Relaxed structures from a DFT study of the reaction B-N + NH3 → B-NH2 + H-N of one molecule with one B-N bond in amorphous SiBCN with 8% H (modelled as Si28B24N54C8H10)

They can include metastable forms, forms that only their symmetry keeps from distorting, and reference structures, such as a clean host or a free molecule. Many lattices were held, and may come from another functional. Learned potentials proposed many of the starting structures, and made any amorphous part.

A cell of the film after the reaction (24 B, 8 C, 13 H, 55 N and 28 Si atoms), relaxed in r2SCAN+rVV10:
128
Lattice="10.8446 0.0363 -0.2325 0.0377 11.1321 0.0623 -0.2344 0.0622 10.9848" pbc="T T T"
N 6.255 0.478 0.049
B 2.131 7.26 0.007
N 4.569 4.067 0.104
N 8.017 6.824 0.148
H 8.785 0.964 0.19
N 4.066 1.248 0.385
Si 3.38 2.811 0.372
C 7.335 4.048 0.544
N 3.641 7.737 0.468
N 8.399 1.828 0.561
H 1.126 5.366 0.555
H 0.167 7.687 0.735
B 5.8 4.529 0.866
N 1.12 8.029 0.866
C 1.263 11.09 1
B 6.256 9.03 1.306
Si 5.256 0.381 1.446
N 5.751 5.706 1.738
Si 7.28 6.676 1.673
N 5.117 9.814 1.757
Si 1.189 9.423 1.89
N 2.612 2.604 1.996
B 8.086 4.264 2.006
Si 3.929 8.53 2.041
Si 1.526 1.284 2.065
Si 7.771 1.653 2.171
N 6.989 8.26 2.279
N 8.576 0.239 2.589
N 6.096 1.23 2.641
N 8.235 5.608 2.562
H 2.74 5.152 2.741
N 2.663 9.369 2.781
N 8.371 3.142 2.902
H 8.011 10.639 3.016
N -0.028 9.631 3.086
Si 10.121 0.076 3.226
Si 4.873 5.737 3.223
N 0.342 1.449 3.283
N 3.505 4.732 3.269
N 4.388 7.382 3.315
Si 3.264 3.078 3.595
B 6.733 8.317 3.708
B 2.816 9.977 4.147
Si 5.354 0.916 4.222
Si 7.659 5.755 4.162
N 6.026 5.118 4.435
C 3.648 0.107 4.472
B 0.635 2.3 4.453
N 4.691 2.575 4.513
N 7.419 7.39 4.532
N 5.717 9.037 4.482
Si 8.75 3.305 4.622
B 4.641 8.089 4.575
N 2.027 2.611 4.738
Si 0.077 9.23 4.809
N 8.899 5 5.023
H 10.473 6.988 4.995
C 10.018 10.851 5.048
N 10.393 2.705 5.218
N 10.108 7.908 5.219
C 1.835 9.115 5.25
N 6.748 11.122 5.25
N 7.274 2.833 5.363
Si 5.752 3.68 5.366
H 6.993 7.42 5.458
B 6.103 9.864 5.584
Si 2.786 1.292 5.73
H 2.65 4.069 5.718
N 3.962 7.866 5.809
Si 8.417 10.833 5.843
B 2.494 7.841 5.948
H 7.32 2.138 6.094
B 9.104 7.95 6.22
N 1.409 0.352 6.315
Si 10.564 0.968 6.329
N 2.881 4.879 6.293
B 8.934 5.313 6.422
B 2.022 10.14 6.387
N 8.483 9.226 6.605
N 8.755 6.663 6.935
N 8.842 0.905 6.968
Si 10.683 3.563 7
N 5.065 3.836 7.024
B 1.814 5.595 6.966
N 5.907 9.418 7.005
N 1.991 7.034 7.072
N 9.096 4.105 7.248
Si 4.359 8.802 7.185
B 3.852 4.668 7.317
N 3.065 9.899 7.387
H 5.702 0.615 7.514
C 3.403 1.776 7.522
B 4.893 2.451 7.505
N 6.043 1.568 7.645
N 0.872 4.785 7.815
N 0.293 2.068 7.893
Si 7.425 9.301 7.9
Si 7.696 1.292 8.223
B 8.169 6.63 8.243
Si 3.298 0.092 8.326
H 4.929 6.99 8.292
B 2.85 6.928 8.418
B 8.339 4.027 8.468
N 4.248 7.72 8.556
Si 1.819 2.02 8.653
C 3.366 5.324 8.76
N 7.923 5.345 8.905
N 7.687 7.88 8.855
N 7.509 10.729 8.911
H 0.941 7.562 9.083
N 8.004 2.778 9.196
N 1.902 0.383 9.341
H 2.059 8.714 9.275
Si 1.776 4.752 9.437
N 1.886 7.717 9.443
N 4.633 10.935 9.384
N 1.97 3.098 10.022
B 4.343 5.101 9.977
Si 6.196 10.448 9.963
N 5.456 6.051 10.071
B 7.338 7.925 10.253
B 4.722 0.746 10.399
Si 7.098 5.527 10.354
Si 4.739 7.646 10.352
B 1.509 0.175 10.612
B 7.716 2.885 10.669
C 6.169 8.807 10.737
N 1.488 5.797 10.802

A cell of the film with the gas or its products, at a minimum along the reaction's path (24 B, 8 C, 13 H, 55 N and 28 Si atoms), relaxed in r2SCAN+rVV10:
128
Lattice="10.8707 -0.2289 -0.0519 -0.2231 10.5665 0.1916 -0.0563 0.1841 11.2328" pbc="T T T"
H 8.878 4.25 0.048
N 10.773 -0.011 0.322
Si 4.926 7.092 0.407
N 2.199 1.02 0.616
N 3.279 4.296 0.626
H 2.518 3.637 0.727
Si 8.449 2.12 0.786
N 9.167 3.666 0.835
B 0.812 1.198 0.953
N 6.644 7.342 0.972
N 8.677 8.873 1.063
B 9.325 10.203 1.169
Si 5.639 2.98 1.512
N 3.836 6.797 1.639
N 8.963 0.725 1.691
N 6.934 1.937 1.654
N 4.141 10.125 1.701
Si 3.234 0.821 1.96
N 0.543 2.11 2.01
Si 3.894 5.106 2.042
B 9.265 4.263 2.155
Si 7.049 5.944 2.19
Si 7.534 8.427 2.322
N 4.295 2.169 2.491
C 5.751 4.596 2.453
N 8.648 5.47 2.533
Si 7.589 0.807 2.735
N 6.71 9.787 2.883
B 0.427 3.153 3
B 0.588 1.086 3.098
Si 5.012 9.645 3.123
N 9.992 3.52 3.165
Si 3.175 7.154 3.165
H 0.875 7.535 3.244
N 2.766 5.391 3.349
C 2.009 0.49 3.392
N 1.747 8.02 3.464
C 7.326 7.172 3.603
N 4.507 8.157 3.789
N 10.434 0.881 4.05
B 8.481 6.076 4.079
N 5.143 0.201 4.194
N 7.858 1.745 4.183
Si 4.707 1.82 4.186
B 2.271 1.865 4.273
Si 9.454 2.351 4.273
C 1.432 3.153 4.258
B 2.442 4.385 4.419
Si 6.189 4.476 4.408
Si 1.552 9.395 4.456
Si 5.807 7.362 4.593
N 9.721 6.6 4.832
N 5.173 5.803 4.857
N 7.788 4.963 4.959
H 10.369 5.817 4.954
N -0.074 9.468 5.105
B 0.056 0.309 5.23
N 3.338 1.78 5.252
C 5.725 2.868 5.281
H 4.901 10.289 5.287
B 7.058 1.992 5.4
B 0.61 2.553 5.642
N 3.222 4.488 5.602
B 3.986 5.739 5.644
N 10.126 2.823 5.807
Si 10.163 7.884 5.899
N 2.511 9.389 5.89
Si 2.743 0.48 6.221
N 6.1 7.962 6.219
C 0.914 1.111 6.359
B 7.928 5.096 6.427
Si 4.26 3.464 6.497
N 7.729 1.415 6.571
B 7.504 7.63 6.577
C 3.664 6.747 6.745
N 8.637 8.533 6.701
N 0.67 7.563 6.932
B 5.046 7.36 7.036
Si 2.382 8.028 7.033
Si 9.078 2.515 7.091
N 7.687 6.328 7.202
N 8.09 3.913 7.287
N 5.201 4.652 7.443
H 0.506 6.673 7.41
N 3.796 0.341 7.559
H 6.054 9.106 7.786
B 7.209 1.129 7.872
N 3.47 2.826 7.942
H 4.767 10.096 7.945
Si 0.318 0.754 8.129
Si 6.588 3.942 8.146
B 4.28 5.726 8.121
Si 8.603 9.222 8.317
N 9.927 1.746 8.468
N 5.206 7.025 8.504
N 5.421 9.447 8.503
N 8.036 0.148 8.617
Si 4.478 1.592 8.56
C 6.237 2.122 8.624
N 2.934 8.657 8.59
N 10.202 9.588 8.677
B 2.661 10.076 8.653
Si 6.99 6.6 8.787
H -0.005 9.05 8.826
B 2.882 3.716 8.936
N 1.768 0.328 9.051
B 4.419 8.354 9.102
N 3.356 5.06 9.224
H 5.976 9.93 9.224
B 8.782 1.244 9.285
N 6.958 5.042 9.511
N 7.78 8.042 9.467
N 2.003 2.982 9.812
N 4.143 0.872 10.127
B 6.688 2.412 10.104
Si 2.46 1.356 10.217
N 8.058 1.977 10.359
H 1.476 3.513 10.496
B 5.973 4.751 10.528
B 3.711 5.092 10.629
N 4.402 8.529 10.619
N 5.013 5.748 10.947
N 5.877 3.369 10.975
Si 7.41 8.67 11.069
N 6.347 10.062 11.134
H 7.091 0.328 11.198
H 0.065 10.272 11.201
Si 4.629 10.132 11.273

A cell of the film after the reaction (24 B, 8 C, 13 H, 55 N and 28 Si atoms), relaxed in r2SCAN+rVV10:
128
Lattice="10.8707 -0.2289 -0.0519 -0.2231 10.5665 0.1916 -0.0563 0.1841 11.2328" pbc="T T T"
N 10.786 0.032 0.349
Si 4.923 7.123 0.418
N 2.203 1.099 0.635
N 3.38 4.325 0.636
H 2.653 3.627 0.711
Si 8.428 2.106 0.775
N 9.155 3.646 0.81
N 6.625 7.405 0.949
B 0.81 1.257 0.975
N 8.663 8.913 1.026
B 9.326 10.233 1.167
Si 5.639 3.01 1.511
N 6.913 1.941 1.644
N 8.965 0.746 1.705
N 3.871 6.81 1.663
N 4.143 10.169 1.715
Si 3.236 0.87 1.973
N 0.557 2.168 2.035
B 9.26 4.276 2.118
Si 3.923 5.126 2.086
Si 7.036 5.972 2.186
Si 7.524 8.455 2.295
N 4.29 2.214 2.496
C 5.756 4.621 2.474
N 8.643 5.493 2.466
Si 7.582 0.826 2.732
N 6.709 9.81 2.872
B 0.443 3.217 3.018
B 0.608 1.136 3.111
Si 5.019 9.67 3.136
N 10 3.578 3.16
Si 3.225 7.188 3.196
H 0.923 7.596 3.198
C 2.034 0.55 3.415
N 2.8 5.431 3.384
N 1.795 8.07 3.443
C 7.325 7.196 3.582
N 4.541 8.188 3.826
N 10.44 0.914 4.039
B 8.494 6.103 4.02
N 5.155 0.244 4.192
N 7.86 1.778 4.165
Si 4.717 1.858 4.179
Si 9.452 2.388 4.246
B 2.286 1.935 4.295
C 1.448 3.222 4.289
Si 6.186 4.525 4.421
Si 1.583 9.434 4.445
B 2.464 4.47 4.483
N 9.751 6.629 4.727
Si 5.854 7.417 4.678
H 10.408 5.849 4.82
N 7.817 4.97 4.899
N 5.204 5.858 4.935
N -0.044 9.495 5.072
B 0.054 0.33 5.213
N 3.353 1.847 5.284
C 5.727 2.901 5.259
H 5.049 10.346 5.287
B 7.045 2.003 5.379
B 0.601 2.582 5.643
N 3.216 4.607 5.69
N 10.112 2.827 5.793
B 4.057 5.838 5.798
Si 10.2 7.883 5.827
N 2.523 9.419 5.895
Si 2.722 0.514 6.209
N 6.232 8.058 6.243
C 0.895 1.134 6.354
B 7.982 5.071 6.354
N 7.69 1.371 6.538
Si 4.234 3.458 6.474
B 7.589 7.645 6.552
N 8.74 8.527 6.675
N 0.705 7.502 6.808
C 3.788 6.882 6.908
Si 9.04 2.475 7.045
Si 2.358 8.047 7.024
N 7.858 6.3 7.127
N 8.077 3.87 7.207
H 0.555 6.576 7.214
B 5.151 7.71 7.297
N 5.249 4.582 7.405
N 3.702 0.366 7.592
H 4.565 9.801 7.716
B 7.172 1.059 7.839
N 3.469 2.848 7.959
Si 0.262 0.813 8.123
Si 6.619 3.876 8.111
B 4.458 5.684 8.101
N 4.949 8.97 8.24
Si 8.646 9.198 8.278
N 9.847 1.738 8.444
N 5.565 6.746 8.483
N 7.993 0.077 8.576
Si 4.462 1.59 8.554
C 6.23 2.076 8.61
Si 7.282 6.452 8.738
N 2.525 8.786 8.694
H 5.847 9.219 8.668
N 10.226 9.614 8.675
B 2.459 10.246 8.667
B 2.939 3.781 8.946
H 0.044 9.106 8.88
N 1.678 0.537 9.094
N 3.497 5.087 9.231
B 8.72 1.197 9.259
B 3.859 8.671 9.252
H 5.27 7.163 9.356
N 7.866 7.993 9.439
N 7.124 4.918 9.511
N 2.024 3.128 9.847
N 4.108 0.916 10.138
B 6.673 2.391 10.093
Si 2.447 1.503 10.248
N 8.023 1.909 10.36
H 1.548 3.706 10.53
B 6.077 4.752 10.518
B 3.831 5.106 10.633
N 4.198 8.559 10.661
H 7.045 0.316 10.929
N 5.126 5.791 10.935
N 5.893 3.38 10.965
Si 7.425 8.677 11.019
N 6.292 10.016 11.037
H 0.086 10.336 11.211
H 8.802 4.405 11.251
Si 4.603 10.183 11.28

A cell of the film with the gas or its products, at a minimum along the reaction's path (24 B, 8 C, 13 H, 55 N and 28 Si atoms), relaxed in r2SCAN+rVV10:
128
Lattice="10.8707 -0.2289 -0.0519 -0.2231 10.5665 0.1916 -0.0563 0.1841 11.2328" pbc="T T T"
H 8.974 4.296 0.05
N -0.005 0.248 0.369
Si 5.026 7.116 0.429
N 2.285 1.064 0.625
N 3.34 4.333 0.611
H 2.584 3.668 0.712
Si 8.536 2.163 0.758
N 9.264 3.705 0.83
B 0.896 1.229 0.96
N 6.715 7.399 0.96
N 8.74 8.924 1.036
B 9.407 10.244 1.147
Si 5.726 3.008 1.501
N 7.027 1.979 1.635
N 3.894 6.834 1.622
N 9.058 0.77 1.669
N 4.215 10.137 1.679
Si 3.325 0.844 1.963
N 0.625 2.137 2.018
Si 3.968 5.135 2.029
B 9.36 4.295 2.154
Si 7.135 5.975 2.188
Si 7.604 8.478 2.302
C 5.83 4.629 2.439
N 4.396 2.186 2.495
N 8.729 5.496 2.536
Si 7.695 0.858 2.714
N 6.79 9.844 2.877
B 0.523 3.185 3.002
B 0.67 1.118 3.107
Si 5.093 9.667 3.105
N 10.096 3.567 3.166
Si 3.249 7.181 3.161
N 2.848 5.418 3.343
H 0.95 7.552 3.291
C 2.094 0.519 3.397
N 1.824 8.044 3.49
C 7.407 7.214 3.586
N 4.591 8.172 3.771
N 10.519 0.919 4.061
B 8.557 6.114 4.081
N 5.157 0.174 4.208
Si 4.802 1.823 4.197
N 7.954 1.797 4.157
B 2.363 1.887 4.285
Si 9.55 2.403 4.281
C 1.528 3.177 4.26
B 2.532 4.408 4.415
Si 6.28 4.487 4.409
Si 1.627 9.435 4.462
Si 5.887 7.372 4.577
N 5.255 5.814 4.838
N 9.796 6.643 4.83
N 7.866 5.008 4.971
H 10.44 5.856 4.959
N 0.009 9.509 5.125
B 0.136 0.353 5.244
H 4.564 10.22 5.195
N 3.43 1.798 5.271
C 5.828 2.873 5.284
B 7.196 2 5.416
N 3.312 4.509 5.599
B 4.079 5.756 5.631
B 0.697 2.603 5.654
N 10.223 2.885 5.813
Si 10.226 7.926 5.901
N 2.593 9.433 5.905
N 6.17 7.955 6.204
Si 2.805 0.529 6.267
C 0.996 1.155 6.373
B 7.998 5.134 6.448
Si 4.35 3.477 6.491
N 7.894 1.474 6.568
B 7.572 7.658 6.593
H 6.558 9.88 6.645
C 3.746 6.772 6.732
N 8.705 8.566 6.71
N 0.75 7.577 6.914
B 5.105 7.447 7.044
Si 2.452 8.041 6.986
Si 9.158 2.56 7.095
N 7.739 6.368 7.225
N 8.184 3.97 7.318
H 5.075 10.409 7.292
N 5.281 4.689 7.441
H 0.596 6.666 7.354
N 6.111 10.281 7.474
N 3.869 0.329 7.599
B 7.184 0.934 7.808
N 3.549 2.842 7.934
Si 0.392 0.786 8.138
B 4.336 5.738 8.075
Si 6.671 3.949 8.153
H 6.12 9.562 8.203
Si 8.711 9.244 8.352
N 10.037 1.806 8.471
N 5.246 7.161 8.528
Si 4.568 1.615 8.572
C 6.313 2.12 8.61
N 3.004 8.653 8.588
N 8.214 0.154 8.688
N 10.328 9.584 8.652
B 2.753 10.112 8.694
Si 7.046 6.645 8.802
H 0.137 9.061 8.784
B 2.958 3.737 8.918
N 1.849 0.347 9.075
N 3.426 5.093 9.203
B 4.193 8.124 9.242
B 8.894 1.28 9.27
N 7.001 5.087 9.508
N 7.847 8.067 9.462
N 2.078 3.017 9.802
N 4.203 0.91 10.136
B 6.773 2.441 10.072
Si 2.53 1.398 10.226
N 8.146 2.031 10.335
H 1.535 3.554 10.469
B 6.036 4.778 10.526
B 3.778 5.122 10.616
N 4.464 8.546 10.597
N 5.074 5.785 10.942
N 5.946 3.397 10.963
Si 7.473 8.742 11.034
H 7.13 0.388 11.068
N 6.39 10.094 11.093
Si 4.695 10.178 11.24
H 0.16 10.305 11.194

A cell of the film after the reaction (24 B, 8 C, 13 H, 55 N and 28 Si atoms), relaxed in r2SCAN+rVV10:
128
Lattice="10.8707 -0.2289 -0.0519 -0.2231 10.5665 0.1916 -0.0563 0.1841 11.2328" pbc="T T T"
H 9.022 4.321 0.073
N 10.823 0.047 0.286
Si 5.006 7.111 0.422
N 2.258 1.052 0.611
N 3.319 4.315 0.605
H 2.568 3.645 0.702
Si 8.549 2.211 0.813
B 0.872 1.23 0.945
N 9.309 3.738 0.86
N 6.695 7.397 0.96
N 8.718 8.932 1.036
B 9.378 10.255 1.14
Si 5.712 3.021 1.517
N 3.858 6.829 1.605
N 9.04 0.775 1.684
N 7.05 2.047 1.708
N 4.186 10.13 1.675
Si 3.301 0.839 1.951
N 0.614 2.131 2.021
Si 3.938 5.134 2.016
B 9.358 4.317 2.184
Si 7.11 5.984 2.188
Si 7.578 8.476 2.293
C 5.8 4.641 2.439
N 4.389 2.173 2.494
N 8.704 5.506 2.552
Si 7.673 0.843 2.721
N 6.757 9.844 2.855
B 0.502 3.169 3.013
B 0.669 1.11 3.107
Si 3.215 7.173 3.146
Si 5.062 9.659 3.1
N 10.066 3.55 3.19
N 2.821 5.408 3.335
H 0.913 7.557 3.262
C 2.087 0.508 3.398
N 1.791 8.037 3.47
C 7.372 7.22 3.588
N 4.554 8.166 3.756
N 10.52 0.914 4.067
B 8.526 6.124 4.078
N 5.163 0.165 4.212
N 7.958 1.701 4.229
Si 4.791 1.805 4.192
B 2.354 1.87 4.297
Si 9.542 2.379 4.298
C 1.514 3.162 4.267
B 2.516 4.394 4.409
Si 6.248 4.5 4.396
Si 1.611 9.417 4.459
Si 5.845 7.373 4.576
N 5.22 5.81 4.833
N 9.765 6.647 4.818
H 10.43 5.875 4.919
N 7.833 5.006 4.961
N -0.005 9.501 5.118
B 0.155 0.342 5.244
H 4.641 10.22 5.235
N 3.43 1.782 5.276
C 5.825 2.869 5.281
B 7.151 2.014 5.409
N 3.3 4.482 5.59
B 4.05 5.739 5.631
B 0.702 2.578 5.659
N 10.212 2.851 5.83
Si 10.181 7.929 5.896
N 2.571 9.397 5.898
H 8.348 0.585 6.225
N 6.104 7.96 6.194
Si 2.838 0.484 6.278
C 1.008 1.139 6.371
B 7.948 5.15 6.432
Si 4.327 3.447 6.487
N 7.887 1.419 6.62
B 7.514 7.686 6.564
N 8.651 8.585 6.644
C 3.705 6.744 6.73
N 0.702 7.57 6.913
H 5.901 9.989 6.885
B 5.055 7.446 7.036
Si 2.412 8.01 6.986
Si 9.202 2.629 7.16
N 7.699 6.379 7.202
N 8.122 3.944 7.28
N 5.26 4.662 7.426
H 0.533 6.673 7.375
N 3.902 0.248 7.596
N 6.412 10.076 7.757
N 3.568 2.783 7.927
B 7.194 0.86 7.999
Si 0.367 0.749 8.127
B 4.316 5.716 8.069
Si 6.631 3.931 8.163
Si 8.503 9.322 8.294
Si 4.588 1.531 8.544
N 10.073 1.872 8.495
N 5.205 7.127 8.518
N 10.199 9.594 8.544
H 5.833 9.66 8.484
C 6.321 2.104 8.649
N 2.958 8.602 8.595
H -0.027 9.032 8.574
B 2.739 10.065 8.678
Si 7.008 6.654 8.79
N 8.293 0.247 8.873
B 2.97 3.685 8.907
N 1.818 0.293 9.062
N 3.425 5.047 9.194
B 4.161 8.094 9.233
B 8.958 1.384 9.368
N 6.972 5.084 9.493
N 7.804 8.066 9.462
N 2.076 2.977 9.779
N 4.186 0.886 10.127
B 6.779 2.469 10.111
Si 2.513 1.357 10.203
N 8.167 2.141 10.387
H 1.531 3.521 10.439
B 6.02 4.78 10.529
B 3.763 5.099 10.608
N 4.456 8.537 10.581
N 5.051 5.779 10.941
N 5.936 3.405 10.989
Si 7.46 8.749 11.02
H 7.104 0.387 11.121
N 6.367 10.099 11.111
Si 4.672 10.163 11.236
H 0.105 10.334 11.151
